Relaxed structures from a DFT study of Zr on Hf's site next to a vacancy of O in HfO2 (P21/c)

They can include metastable forms and reference structures, such as a clean host or a free molecule. Learned potentials proposed many of the starting structures, and made any amorphous part.

A periodic cell (Hf47O95Zr, charge +1, net moment 1 μB), relaxed in HSE06:
143
Lattice="-4.2489 10.3633 -5.2169 4.2489 10.3633 5.2169 11.0918 -5.1816 -5.2374" pbc="T T T"
Zr 7.66 5.435 -8.949
O 6.166 6.528 -7.955
O 6.657 3.851 -7.732
O 6.649 9.03 -7.729
O 8.495 6.022 -7.093
O 8.477 0.857 -7.031
O 3.371 6.052 -7.038
O 8.484 11.235 -7.047
Hf 5.088 10.154 -6.755
Hf 5.077 4.956 -6.745
Hf 7.311 2.377 -6.326
Hf 2.212 7.565 -6.325
Hf 7.309 7.556 -6.318
O 9.04 3.467 -6.089
O 9.02 -1.72 -6.042
O 3.902 3.465 -6.025
O 3.915 8.646 -6.034
O 9.025 8.636 -6.039
O -1.255 8.738 -5.907
O 10.839 -3.909 -5.354
O 10.848 1.257 -5.355
O 5.741 1.258 -5.344
O 5.741 6.435 -5.346
O 10.855 6.447 -5.334
O 0.604 6.462 -5.329
O 0.63 11.623 -5.335
O 5.737 11.619 -5.343
O 10.872 11.625 -5.347
O 6.219 3.92 -5.12
O 1.118 9.102 -5.117
O 6.223 9.097 -5.12
O 8.063 6.88 -4.456
O 8.05 1.734 -4.437
O 2.931 6.891 -4.434
O -2.143 12.004 -4.437
O 2.933 12.081 -4.42
O 8.049 12.076 -4.435
Hf 9.749 -2.355 -4.155
Hf 9.768 2.804 -4.155
Hf -0.4 7.909 -4.172
Hf 4.656 2.796 -4.144
Hf 4.65 7.984 -4.141
Hf 9.761 7.998 -4.141
Hf -0.459 13.171 -4.134
Hf 4.654 13.173 -4.143
Hf 9.757 13.164 -4.146
Hf 6.872 0.223 -3.711
Hf 11.985 0.21 -3.712
Hf 1.783 5.376 -3.69
Hf 6.872 5.394 -3.709
Hf 11.994 5.401 -3.698
Hf 1.755 10.59 -3.709
Hf 6.866 10.577 -3.707
Hf 11.987 10.581 -3.702
Hf 6.874 15.759 -3.71
O 8.589 -0.857 -3.429
O 3.479 4.292 -3.403
O 8.596 4.311 -3.437
O 3.446 9.471 -3.411
O 8.579 9.483 -3.418
O 3.469 14.674 -3.405
O 8.596 14.676 -3.425
O 5.304 1.332 -2.731
O 10.421 1.339 -2.743
O 0.215 6.492 -2.722
O 5.304 6.512 -2.733
O 10.421 6.524 -2.734
O 0.173 11.69 -2.719
O 5.294 11.693 -2.733
O 10.418 11.701 -2.736
O 5.31 16.879 -2.724
O 0.5 9.027 -2.554
O 5.785 -1.329 -2.507
O 0.676 3.834 -2.502
O 5.791 3.846 -2.504
O 10.901 3.85 -2.516
O 5.772 9.029 -2.509
O 10.9 9.039 -2.512
O 0.675 14.211 -2.495
O 5.786 14.208 -2.512
O 2.517 0.895 -1.837
O 7.618 0.878 -1.822
O 2.51 6.055 -1.809
O 7.622 6.064 -1.832
O 12.727 6.053 -1.819
O 2.474 11.219 -1.81
O 7.615 11.242 -1.83
O 2.515 16.454 -1.792
Hf 4.22 -0.205 -1.528
Hf -0.894 4.96 -1.525
Hf 4.226 4.963 -1.521
Hf 9.333 4.969 -1.541
Hf 4.209 10.145 -1.531
Hf -0.878 10.198 -1.457
Hf 9.329 10.152 -1.534
Hf -0.893 15.33 -1.523
Hf 4.22 15.326 -1.541
Hf 1.332 2.37 -1.095
Hf 6.446 2.379 -1.097
Hf 11.554 2.377 -1.104
Hf 1.317 7.548 -1.086
Hf 6.44 7.557 -1.096
Hf 11.545 7.561 -1.099
Hf 6.437 12.733 -1.099
Hf 1.334 12.751 -1.082
Hf 1.318 17.94 -1.072
O 3.035 3.468 -0.788
O 8.155 3.471 -0.808
O 13.275 3.457 -0.82
O 3.016 8.65 -0.81
O 8.145 8.66 -0.799
O 3.046 13.825 -0.811
O 4.873 6.441 -0.117
O 9.984 6.437 -0.125
O 4.867 11.624 -0.122
O 0.243 3.922 0.114
O 5.352 3.929 0.114
O 10.47 3.924 0.097
O 0.25 9.115 0.112
O 5.337 9.106 0.104
O 10.464 9.107 0.1
O 0.237 14.292 0.118
O 5.354 14.302 0.099
O 0.235 19.48 0.121
O 2.065 6.893 0.785
O 7.187 6.891 0.786
O 12.292 6.907 0.789
O 2.07 12.092 0.806
O 7.19 12.065 0.778
O 2.056 17.337 0.865
Hf 3.782 7.984 1.079
Hf 8.899 7.986 1.076
Hf 3.792 13.169 1.081
Hf 6.005 5.406 1.523
Hf 6.007 10.577 1.516
O 2.602 4.29 1.814
O 2.611 9.489 1.809
O 7.702 9.456 1.837
O 2.624 14.693 1.791
O 4.439 6.515 2.495
O 4.441 11.69 2.492
O 4.92 9.026 2.726
Hf 3.349 10.147 3.69

A periodic cell (Hf47O95Zr, charge +2), relaxed in HSE06:
143
Lattice="-4.2489 10.3633 -5.2169 4.2489 10.3633 5.2169 11.0918 -5.1816 -5.2374" pbc="T T T"
Zr 7.529 5.493 -8.977
O 6.133 6.558 -7.963
O 6.675 3.873 -7.742
O 6.647 9.038 -7.731
O 8.508 5.978 -7.173
O 8.484 0.868 -7.029
O 3.377 6.042 -7.044
O 8.489 11.237 -7.05
Hf 5.09 10.165 -6.753
Hf 5.065 4.944 -6.733
Hf 7.316 2.386 -6.322
Hf 2.24 7.57 -6.346
Hf 7.314 7.562 -6.317
O 9.039 3.493 -6.103
O 9.008 -1.702 -6.05
O 3.896 3.463 -6.02
O 3.932 8.642 -6.041
O 9.033 8.625 -6.044
O -1.29 8.818 -5.803
O 10.802 -3.882 -5.357
O 10.845 1.264 -5.359
O 5.751 6.432 -5.353
O 5.742 1.26 -5.341
O 0.633 6.436 -5.349
O 10.873 6.465 -5.298
O 0.623 11.613 -5.321
O 5.735 11.616 -5.34
O 10.894 11.64 -5.345
O 6.215 3.915 -5.119
O 1.145 9.08 -5.137
O 6.237 9.084 -5.123
O 8.089 6.851 -4.491
O -2.149 11.944 -4.451
O 8.05 1.744 -4.44
O 2.938 6.88 -4.442
O 2.927 12.076 -4.413
O 8.05 12.071 -4.439
Hf 9.719 -2.315 -4.166
Hf 9.767 2.805 -4.155
Hf -0.336 7.82 -4.232
Hf 4.659 2.783 -4.143
Hf 4.649 7.979 -4.139
Hf 9.76 8.01 -4.131
Hf -0.471 13.165 -4.127
Hf 4.652 13.171 -4.144
Hf 9.748 13.157 -4.149
Hf 6.863 0.231 -3.711
Hf 11.983 0.206 -3.708
Hf 1.814 5.351 -3.686
Hf 6.873 5.39 -3.711
Hf 12.003 5.41 -3.679
Hf 1.743 10.591 -3.712
Hf 6.86 10.576 -3.706
Hf 11.99 10.59 -3.693
Hf 6.877 15.759 -3.72
O 8.583 -0.832 -3.43
O 3.487 4.271 -3.389
O 8.6 4.311 -3.439
O 3.418 9.454 -3.406
O 8.569 9.476 -3.413
O 3.463 14.67 -3.401
O 8.611 14.684 -3.43
O 5.299 1.329 -2.723
O 10.422 1.344 -2.743
O 0.251 6.485 -2.722
O 5.304 6.507 -2.735
O 10.421 6.536 -2.726
O 0.151 11.699 -2.696
O 5.283 11.687 -2.732
O 10.42 11.714 -2.732
O 5.319 16.877 -2.731
O 0.307 9.069 -2.63
O 5.786 -1.326 -2.516
O 0.681 3.828 -2.504
O 5.8 3.844 -2.498
O 10.903 3.855 -2.518
O 5.759 9.03 -2.512
O 10.9 9.056 -2.513
O 0.677 14.219 -2.49
O 5.79 14.202 -2.522
O 2.528 0.911 -1.854
O 7.616 0.882 -1.819
O 2.523 6.05 -1.804
O 7.629 6.078 -1.847
O 12.726 6.058 -1.813
O 2.447 11.204 -1.807
O 7.615 11.247 -1.841
O 2.535 16.487 -1.78
Hf 4.23 15.315 -1.558
Hf 4.222 -0.204 -1.525
Hf -0.89 4.964 -1.53
Hf 4.236 4.956 -1.51
Hf 9.331 4.97 -1.542
Hf 4.199 10.144 -1.531
Hf 9.324 10.158 -1.531
Hf -0.889 15.336 -1.522
Hf -0.86 10.252 -1.375
Hf 1.336 2.368 -1.1
Hf 6.446 2.379 -1.089
Hf 11.553 2.379 -1.107
Hf 1.32 7.532 -1.077
Hf 6.44 7.557 -1.097
Hf 11.533 7.57 -1.099
Hf 6.432 12.725 -1.1
Hf 1.347 12.77 -1.076
Hf 1.322 17.959 -1.064
O 3.028 3.465 -0.774
O 8.15 3.475 -0.802
O 13.277 3.451 -0.825
O 2.995 8.654 -0.81
O 8.133 8.676 -0.788
O 3.055 13.825 -0.815
O 4.874 6.44 -0.115
O 9.982 6.436 -0.126
O 4.862 11.622 -0.121
O 0.239 3.927 0.11
O 5.343 3.923 0.125
O 10.472 3.921 0.093
O 0.259 9.126 0.11
O 5.324 9.102 0.102
O 10.458 9.111 0.098
O 0.234 14.303 0.123
O 5.363 14.294 0.096
O 0.22 19.51 0.122
O 2.065 6.885 0.771
O 7.191 6.879 0.776
O 12.282 6.923 0.789
O 7.2 12.043 0.767
O 2.077 12.102 0.813
O 2.058 17.388 0.902
Hf 3.784 7.98 1.078
Hf 8.898 7.982 1.075
Hf 3.801 13.169 1.083
Hf 6.003 5.41 1.527
Hf 6.007 10.572 1.517
O 2.592 4.276 1.823
O 2.611 9.486 1.811
O 2.636 14.715 1.779
O 7.679 9.418 1.874
O 4.44 6.515 2.498
O 4.443 11.685 2.495
O 4.92 9.023 2.732
Hf 3.339 10.146 3.68

A periodic cell (Hf47O95Zr, charge -2), relaxed in HSE06:
143
Lattice="-4.2489 10.3633 -5.2169 4.2489 10.3633 5.2169 11.0918 -5.1816 -5.2374" pbc="T T T"
Zr 7.624 5.53 -8.825
O 6.627 3.794 -7.718
O 6.61 9.119 -7.705
O 8.474 0.855 -7.039
O 3.354 6.049 -7.024
O 8.444 5.992 -6.952
O 8.486 11.242 -7.048
Hf 5.097 4.987 -6.764
Hf 5.06 10.148 -6.745
Hf 7.292 7.572 -6.435
Hf 7.296 2.367 -6.329
Hf 2.177 7.553 -6.304
O 9.044 8.634 -6.066
O 9.051 -1.732 -6.03
O 3.921 3.411 -6.048
O 9.026 3.431 -6.034
O -1.21 8.648 -6.022
O 3.867 8.663 -6.01
O 10.816 -3.913 -5.362
O 5.74 1.249 -5.353
O 10.863 6.436 -5.352
O 5.734 6.468 -5.397
O 0.653 11.621 -5.351
O 10.848 11.608 -5.354
O 10.851 1.246 -5.345
O 0.622 6.429 -5.334
O 5.729 11.642 -5.343
O 6.222 3.934 -5.116
O 1.094 9.11 -5.106
O 6.191 9.132 -5.119
O -2.079 12.06 -4.499
O 8.046 1.715 -4.426
O 2.931 6.905 -4.421
O 8.056 6.894 -4.43
O 2.939 12.089 -4.422
O 8.05 12.068 -4.441
Hf 4.654 2.805 -4.155
Hf 4.658 7.994 -4.16
Hf 9.75 7.971 -4.165
Hf -0.468 13.166 -4.16
Hf 9.872 -2.456 -4.058
Hf 9.761 2.806 -4.148
Hf -0.489 8.021 -4.115
Hf 4.652 13.175 -4.144
Hf 9.771 13.188 -4.146
Hf 6.897 0.2 -3.704
Hf 11.979 0.211 -3.714
Hf 1.748 5.403 -3.699
Hf 6.89 5.415 -3.74
Hf 11.985 5.398 -3.713
Hf 1.757 10.582 -3.699
Hf 6.873 10.578 -3.719
Hf 11.983 10.57 -3.714
Hf 6.88 15.769 -3.706
O 8.584 -0.888 -3.404
O 3.482 4.323 -3.444
O 8.59 4.308 -3.425
O -1.612 9.498 -3.382
O 3.48 9.498 -3.419
O 8.589 9.485 -3.435
O 8.546 14.638 -3.418
O 3.471 14.68 -3.418
O 5.315 6.517 -2.757
O 5.303 1.332 -2.743
O 10.417 1.359 -2.736
O 0.189 6.526 -2.719
O 10.421 6.512 -2.742
O 0.199 11.707 -2.723
O 5.308 11.694 -2.737
O 10.412 11.671 -2.75
O 5.295 16.881 -2.73
O 5.777 -1.337 -2.502
O 5.788 3.847 -2.517
O 0.677 3.851 -2.499
O 10.9 3.859 -2.512
O 0.713 9.03 -2.491
O 5.785 9.023 -2.508
O 10.903 9.019 -2.51
O 0.684 14.222 -2.495
O 5.771 14.205 -2.499
O 2.512 0.874 -1.842
O 7.606 0.891 -1.823
O 12.73 6.049 -1.832
O 2.509 6.06 -1.82
O 7.613 6.051 -1.824
O 2.512 11.244 -1.815
O 7.607 11.21 -1.819
O 2.496 16.423 -1.809
Hf 4.231 4.971 -1.551
Hf 4.216 -0.21 -1.532
Hf -0.897 4.942 -1.504
Hf 9.34 4.976 -1.539
Hf -0.917 10.134 -1.542
Hf 4.222 10.147 -1.536
Hf 9.341 10.14 -1.547
Hf -0.893 15.325 -1.529
Hf 4.212 15.332 -1.528
Hf 1.34 2.367 -1.062
Hf 6.437 2.388 -1.104
Hf 11.548 2.375 -1.103
Hf 1.321 7.555 -1.09
Hf 6.443 7.555 -1.104
Hf 11.598 7.559 -1.076
Hf 1.321 12.739 -1.089
Hf 6.449 12.737 -1.1
Hf 1.31 17.94 -1.073
O 3.07 3.471 -0.847
O 8.157 3.474 -0.813
O 13.237 3.478 -0.816
O 3.044 8.648 -0.809
O 8.158 8.638 -0.818
O 3.044 13.827 -0.803
O 4.874 6.444 -0.133
O 9.984 6.444 -0.128
O 4.871 11.616 -0.121
O 0.29 3.922 0.117
O 5.368 3.939 0.095
O 10.46 3.934 0.099
O 0.239 9.1 0.115
O 5.356 9.105 0.098
O 10.466 9.104 0.1
O 0.248 14.282 0.113
O 5.356 14.284 0.109
O 0.2 19.456 0.081
O 2.07 6.904 0.796
O 7.183 6.9 0.788
O 12.308 6.879 0.793
O 2.079 12.078 0.798
O 7.18 12.082 0.792
O 2.06 17.264 0.806
Hf 3.784 7.993 1.077
Hf 8.904 7.986 1.072
Hf 3.793 13.168 1.088
Hf 6.003 5.402 1.519
Hf 6.006 10.58 1.514
O 2.621 4.323 1.791
O 2.612 9.487 1.807
O 7.723 9.486 1.791
O 2.616 14.669 1.806
O 4.44 6.528 2.486
O 4.445 11.696 2.494
O 4.93 9.035 2.705
Hf 3.364 10.142 3.713

A periodic cell (Hf47O95Zr, charge +1, net moment 1 μB), relaxed in HSE06:
143
Lattice="-4.2489 10.3633 -5.2169 4.2489 10.3633 5.2169 11.0918 -5.1816 -5.2374" pbc="T T T"
Zr 7.658 5.435 -8.95
O 6.163 6.529 -7.957
O 6.655 3.851 -7.734
O 6.646 9.031 -7.731
O 8.492 6.022 -7.094
O 8.474 0.857 -7.032
O 3.369 6.052 -7.039
O 8.481 11.235 -7.048
Hf 5.085 10.155 -6.757
Hf 5.075 4.956 -6.747
Hf 7.308 2.377 -6.327
Hf 2.21 7.565 -6.326
Hf 7.306 7.556 -6.319
O 9.037 3.467 -6.09
O 9.017 -1.72 -6.044
O 3.899 3.465 -6.026
O 3.912 8.646 -6.035
O 9.023 8.636 -6.04
O -1.258 8.739 -5.908
O 10.836 -3.909 -5.356
O 10.846 1.257 -5.357
O 5.738 1.258 -5.345
O 5.739 6.435 -5.348
O 10.853 6.447 -5.335
O 0.602 6.462 -5.33
O 0.627 11.623 -5.336
O 5.734 11.619 -5.345
O 10.869 11.625 -5.349
O 6.216 3.92 -5.121
O 1.116 9.102 -5.119
O 6.221 9.097 -5.121
O 8.061 6.88 -4.457
O 8.048 1.734 -4.439
O 2.929 6.891 -4.435
O -2.146 12.004 -4.438
O 2.931 12.081 -4.422
O 8.047 12.076 -4.437
Hf 9.746 -2.355 -4.156
Hf 9.766 2.805 -4.156
Hf -0.402 7.909 -4.173
Hf 4.653 2.796 -4.146
Hf 4.647 7.984 -4.142
Hf 9.758 7.998 -4.142
Hf -0.462 13.171 -4.135
Hf 4.651 13.173 -4.144
Hf 9.754 13.164 -4.148
Hf 6.869 0.223 -3.712
Hf 11.983 0.21 -3.713
Hf 1.781 5.376 -3.691
Hf 6.87 5.394 -3.71
Hf 11.991 5.401 -3.699
Hf 1.752 10.59 -3.711
Hf 6.864 10.578 -3.709
Hf 11.984 10.581 -3.704
Hf 6.871 15.759 -3.711
O 8.586 -0.857 -3.431
O 3.476 4.292 -3.405
O 8.594 4.311 -3.439
O 3.443 9.471 -3.412
O 8.576 9.483 -3.42
O 3.466 14.674 -3.407
O 8.593 14.675 -3.426
O 5.302 1.332 -2.732
O 10.419 1.339 -2.744
O 0.212 6.492 -2.724
O 5.301 6.512 -2.734
O 10.418 6.524 -2.735
O 0.17 11.69 -2.721
O 5.292 11.693 -2.734
O 10.416 11.701 -2.737
O 5.307 16.879 -2.726
O 0.497 9.027 -2.556
O 5.782 -1.329 -2.508
O 0.674 3.834 -2.503
O 5.789 3.847 -2.505
O 10.898 3.85 -2.517
O 5.769 9.029 -2.51
O 10.897 9.039 -2.513
O 0.672 14.211 -2.497
O 5.783 14.208 -2.513
O 2.514 0.896 -1.839
O 7.616 0.878 -1.823
O 2.508 6.055 -1.811
O 7.619 6.064 -1.833
O 12.725 6.053 -1.821
O 2.471 11.219 -1.812
O 7.612 11.242 -1.831
O 2.513 16.454 -1.794
Hf 4.218 -0.205 -1.529
Hf -0.896 4.96 -1.526
Hf 4.224 4.963 -1.523
Hf 9.331 4.969 -1.542
Hf 4.206 10.146 -1.532
Hf -0.881 10.198 -1.459
Hf 9.326 10.152 -1.535
Hf -0.896 15.33 -1.524
Hf 4.217 15.326 -1.542
Hf 1.329 2.371 -1.096
Hf 6.443 2.38 -1.098
Hf 11.552 2.377 -1.105
Hf 1.314 7.548 -1.088
Hf 6.437 7.557 -1.097
Hf 11.543 7.561 -1.101
Hf 6.434 12.733 -1.1
Hf 1.332 12.752 -1.084
Hf 1.315 17.94 -1.074
O 3.033 3.469 -0.79
O 8.152 3.471 -0.809
O 13.273 3.457 -0.822
O 3.013 8.651 -0.811
O 8.142 8.66 -0.801
O 3.044 13.826 -0.812
O 4.87 6.441 -0.119
O 9.982 6.437 -0.126
O 4.865 11.624 -0.124
O 0.24 3.922 0.112
O 5.35 3.929 0.112
O 10.468 3.924 0.096
O 0.247 9.115 0.11
O 5.334 9.106 0.102
O 10.461 9.108 0.099
O 0.234 14.292 0.116
O 5.352 14.302 0.098
O 0.232 19.48 0.12
O 2.063 6.893 0.784
O 7.185 6.891 0.784
O 12.29 6.907 0.787
O 2.067 12.092 0.804
O 7.188 12.065 0.777
O 2.053 17.337 0.863
Hf 3.779 7.984 1.078
Hf 8.897 7.986 1.075
Hf 3.79 13.169 1.079
Hf 6.003 5.406 1.522
Hf 6.004 10.577 1.514
O 2.599 4.29 1.813
O 2.609 9.489 1.808
O 7.699 9.456 1.835
O 2.621 14.693 1.79
O 4.436 6.515 2.494
O 4.439 11.69 2.49
O 4.918 9.026 2.725
Hf 3.346 10.147 3.688

A periodic cell (Hf47O95Zr), relaxed in HSE06:
143
Lattice="-4.2489 10.3633 -5.2169 4.2489 10.3633 5.2169 11.0918 -5.1816 -5.2374" pbc="T T T"
Zr 7.764 5.378 -8.936
O 6.183 6.514 -7.951
O 6.643 3.837 -7.73
O 6.653 9.026 -7.732
O 8.493 6.024 -7.066
O 8.472 0.855 -7.034
O 3.369 6.06 -7.04
O 8.482 11.234 -7.045
Hf 5.084 4.965 -6.758
Hf 5.084 10.142 -6.757
Hf 7.31 2.374 -6.328
Hf 7.307 7.545 -6.328
Hf 2.184 7.555 -6.305
O 9.035 3.455 -6.054
O 9.024 -1.724 -6.04
O 3.906 3.465 -6.03
O 3.902 8.65 -6.026
O 9.024 8.633 -6.046
O -1.246 8.701 -5.951
O 10.851 -3.917 -5.37
O 10.856 11.618 -5.353
O 5.741 1.256 -5.348
O 10.849 1.251 -5.349
O 0.623 6.438 -5.337
O 5.739 6.436 -5.345
O 10.856 6.445 -5.348
O 0.632 11.631 -5.343
O 5.737 11.616 -5.345
O 6.22 3.924 -5.121
O 1.091 9.109 -5.1
O 6.222 9.098 -5.124
O 8.05 1.722 -4.434
O 2.937 6.896 -4.427
O 8.055 6.886 -4.448
O -2.153 12.048 -4.431
O 2.935 12.082 -4.426
O 8.048 12.077 -4.435
Hf 9.772 -2.384 -4.153
Hf 9.765 7.983 -4.153
Hf 4.65 2.807 -4.147
Hf 9.769 2.805 -4.149
Hf -0.496 8.029 -4.101
Hf 4.649 7.988 -4.145
Hf -0.455 13.174 -4.138
Hf 4.651 13.173 -4.142
Hf 9.761 13.169 -4.147
Hf 6.876 0.217 -3.709
Hf 11.985 0.211 -3.714
Hf 1.75 5.404 -3.704
Hf 6.871 5.395 -3.71
Hf 11.987 5.396 -3.716
Hf 1.753 10.588 -3.705
Hf 6.871 10.576 -3.711
Hf 11.984 10.577 -3.711
Hf 6.871 15.762 -3.707
O 8.591 -0.877 -3.427
O 3.469 4.305 -3.418
O 8.59 4.307 -3.429
O 3.462 9.485 -3.415
O 8.585 9.483 -3.426
O 3.473 14.676 -3.414
O 8.585 14.67 -3.424
O 5.306 1.334 -2.735
O 10.421 1.334 -2.74
O 0.187 6.52 -2.724
O 5.306 6.516 -2.734
O 10.419 6.515 -2.739
O 0.2 11.71 -2.725
O 5.303 11.696 -2.735
O 10.417 11.692 -2.742
O 5.305 16.881 -2.732
O 5.779 -1.331 -2.497
O 0.67 3.845 -2.501
O 5.784 3.849 -2.508
O 10.898 3.847 -2.512
O 0.609 9.027 -2.512
O 5.781 9.029 -2.51
O 10.899 9.028 -2.514
O 0.676 14.219 -2.498
O 5.785 14.212 -2.507
O 2.51 0.888 -1.828
O 7.62 0.875 -1.824
O 2.5 6.057 -1.817
O 7.62 6.06 -1.827
O 12.728 6.052 -1.829
O 2.495 11.229 -1.812
O 7.617 11.237 -1.829
O 2.509 16.438 -1.803
Hf 4.217 -0.208 -1.521
Hf -0.895 4.964 -1.525
Hf 4.214 4.967 -1.534
Hf 9.334 4.968 -1.54
Hf -0.899 10.149 -1.52
Hf 4.213 10.146 -1.533
Hf 9.332 10.148 -1.539
Hf -0.895 15.327 -1.525
Hf 4.221 15.333 -1.527
Hf 1.326 2.374 -1.094
Hf 6.444 2.379 -1.101
Hf 11.553 2.374 -1.102
Hf 1.317 7.553 -1.086
Hf 6.439 7.556 -1.097
Hf 11.555 7.556 -1.102
Hf 1.326 12.74 -1.088
Hf 6.44 12.736 -1.099
Hf 1.317 17.927 -1.079
O 3.039 3.47 -0.8
O 8.157 3.468 -0.812
O 13.27 3.463 -0.819
O 3.033 8.645 -0.809
O 8.15 8.654 -0.805
O 3.042 13.829 -0.808
O 4.873 6.44 -0.122
O 9.987 6.438 -0.127
O 4.873 11.62 -0.125
O 0.245 3.921 0.113
O 5.356 3.93 0.106
O 10.467 3.924 0.099
O 0.253 9.097 0.12
O 5.348 9.105 0.104
O 10.466 9.105 0.102
O 0.237 14.291 0.113
O 5.354 14.286 0.105
O 0.236 19.46 0.115
O 2.071 6.891 0.793
O 7.186 6.896 0.787
O 12.301 6.896 0.782
O 2.073 12.081 0.798
O 7.191 12.069 0.781
O 2.05 17.305 0.838
Hf 3.784 7.986 1.079
Hf 8.899 7.989 1.077
Hf 3.788 13.169 1.077
Hf 6.008 5.402 1.519
Hf 6.008 10.578 1.514
O 2.607 4.299 1.807
O 2.612 9.49 1.805
O 7.71 9.469 1.825
O 2.614 14.681 1.797
O 4.439 6.517 2.492
O 4.444 11.694 2.483
O 4.921 9.028 2.722
Hf 3.353 10.149 3.692

A periodic cell (Hf47O95Zr, charge +1, net moment 1 μB), relaxed in HSE06:
143
Lattice="-4.2489 10.3633 -5.2169 4.2489 10.3633 5.2169 11.0918 -5.1816 -5.2374" pbc="T T T"
Zr 7.786 5.368 -8.977
O 6.601 8.876 -7.756
O 6.631 3.898 -7.723
O 3.399 6.076 -7.059
O 8.398 6.062 -7.073
O 8.487 0.892 -7.049
O 8.471 11.209 -7.04
Hf 5.076 10.139 -6.767
Hf 5.03 4.897 -6.716
Hf 7.302 2.384 -6.315
Hf 2.192 7.557 -6.32
Hf 7.363 7.6 -6.257
O 9.012 -1.696 -6.051
O 3.885 3.445 -6.013
O 9.007 3.487 -6.034
O -1.206 8.646 -6.022
O 3.901 8.654 -6.031
O 9.049 8.659 -6.009
O 10.853 1.274 -5.361
O 5.767 6.439 -5.448
O 10.834 6.444 -5.35
O 10.853 11.623 -5.352
O 10.833 -3.92 -5.293
O 5.732 1.258 -5.34
O 0.629 6.437 -5.341
O 0.624 11.617 -5.331
O 5.735 11.614 -5.348
O 6.196 3.911 -5.102
O 1.109 9.102 -5.111
O 6.225 9.114 -5.121
O 8.044 1.725 -4.438
O 2.951 6.882 -4.447
O 8.059 6.912 -4.397
O -2.169 12.088 -4.428
O 2.934 12.078 -4.42
O 8.046 12.087 -4.428
Hf 9.734 -2.325 -4.228
Hf 9.767 2.798 -4.154
Hf 4.648 7.993 -4.157
Hf 9.76 13.172 -4.155
Hf 4.644 2.787 -4.117
Hf -0.447 7.976 -4.146
Hf 9.793 8.001 -4.124
Hf -0.449 13.174 -4.138
Hf 4.653 13.165 -4.143
Hf 6.862 0.22 -3.711
Hf 12.008 0.22 -3.726
Hf 1.767 5.391 -3.706
Hf 6.882 5.386 -3.713
Hf 11.986 5.392 -3.713
Hf 1.756 10.578 -3.697
Hf 6.873 10.582 -3.701
Hf 11.991 10.592 -3.714
Hf 6.867 15.76 -3.713
O 8.584 -0.85 -3.443
O 3.478 4.305 -3.42
O 8.591 4.306 -3.425
O -1.622 9.492 -3.415
O 3.467 9.474 -3.415
O 8.596 9.502 -3.422
O 3.483 14.673 -3.422
O 8.596 14.684 -3.418
O 5.316 6.51 -2.772
O 5.302 1.33 -2.722
O 10.427 1.296 -2.75
O 0.199 6.516 -2.732
O 10.424 6.514 -2.73
O 0.178 11.698 -2.72
O 5.298 11.694 -2.726
O 10.424 11.72 -2.735
O 5.315 16.877 -2.732
O 5.785 -1.333 -2.508
O 0.676 3.849 -2.506
O 5.788 3.842 -2.502
O 10.893 3.828 -2.517
O 0.659 9.034 -2.493
O 5.783 9.027 -2.512
O 10.903 9.035 -2.509
O 0.678 14.21 -2.501
O 5.795 14.209 -2.505
O 2.497 0.87 -1.804
O 7.618 0.869 -1.821
O 7.609 6.038 -1.816
O 2.509 6.063 -1.824
O 12.729 6.056 -1.823
O 2.496 11.23 -1.813
O 7.61 11.237 -1.813
O 2.505 16.414 -1.816
Hf 4.219 -0.216 -1.528
Hf -0.882 4.994 -1.546
Hf 4.225 4.97 -1.538
Hf 9.329 4.956 -1.536
Hf 4.215 10.14 -1.531
Hf -0.903 10.158 -1.519
Hf 9.327 10.154 -1.534
Hf -0.872 15.34 -1.526
Hf 4.219 15.324 -1.532
Hf 1.333 2.384 -1.088
Hf 6.443 2.373 -1.09
Hf 11.55 2.364 -1.102
Hf 1.33 7.564 -1.095
Hf 6.446 7.556 -1.106
Hf 11.537 7.552 -1.108
Hf 1.327 12.738 -1.088
Hf 6.409 12.721 -1.088
Hf 1.333 17.918 -1.096
O 3.044 3.471 -0.81
O 8.16 3.455 -0.812
O 13.262 3.459 -0.821
O 3.038 8.648 -0.797
O 8.162 8.642 -0.817
O 3.047 13.818 -0.808
O 4.878 6.442 -0.135
O 9.992 6.436 -0.125
O 4.858 11.612 -0.109
O 0.24 3.949 0.091
O 5.356 3.926 0.104
O 10.469 3.922 0.097
O 0.233 9.115 0.106
O 5.356 9.105 0.103
O 10.468 9.105 0.099
O 0.256 14.295 0.117
O 5.351 14.283 0.105
O 0.237 19.456 0.097
O 2.073 6.89 0.796
O 7.185 6.903 0.788
O 12.315 6.895 0.78
O 2.06 12.082 0.803
O 7.171 12.076 0.8
O 2.074 17.271 0.795
Hf 3.795 7.989 1.078
Hf 8.897 7.99 1.076
Hf 3.781 13.169 1.086
Hf 6.018 5.397 1.509
Hf 6.002 10.573 1.526
O 2.607 4.296 1.816
O 2.607 9.485 1.812
O 7.722 9.492 1.801
O 2.613 14.683 1.801
O 4.443 6.511 2.485
O 4.431 11.699 2.516
O 4.918 9.026 2.714
Hf 3.346 10.145 3.693
